Relaxed surfaces of Th3SAs5 (C2/m)

Miller indices refer to the conventional cell with roughly a = 17.2 Å, b = 5.7 Å, c = 8.6 Å, beta = 90.1°. A slab's termination, or an adsorbate's site, needn't be the most stable one. Unless it was free, the lattice is the bulk crystal's, which may come from another functional.

A (001) slab with O added as an adsorbate (As10OS2Th6), relaxed in RPBE with the first 12 atoms held:
19
Lattice="5.7828 0 0 2.8914 8.6935 0 0 0 22.0006" pbc="T T F"
As 2.891 1.439 6.454
As 5.783 4.391 6.456
S 2.891 7.262 6.603
Th 5.783 1.469 7.328
Th 2.891 4.365 7.325
Th 5.783 7.26 7.343
As 1.483 0.02 9.749
As 1.463 2.924 9.74
As 4.319 2.924 9.738
As 4.3 0.018 9.751
As 4.356 5.807 9.762
As 7.211 5.806 9.761
Th 2.861 7.323 12.12
Th 2.828 1.445 12.213
Th 5.964 4.315 12.224
S 5.58 1.342 12.908
As 5.705 7.225 13.065
O 1.968 3.281 13.21
As 3.301 4.725 13.57
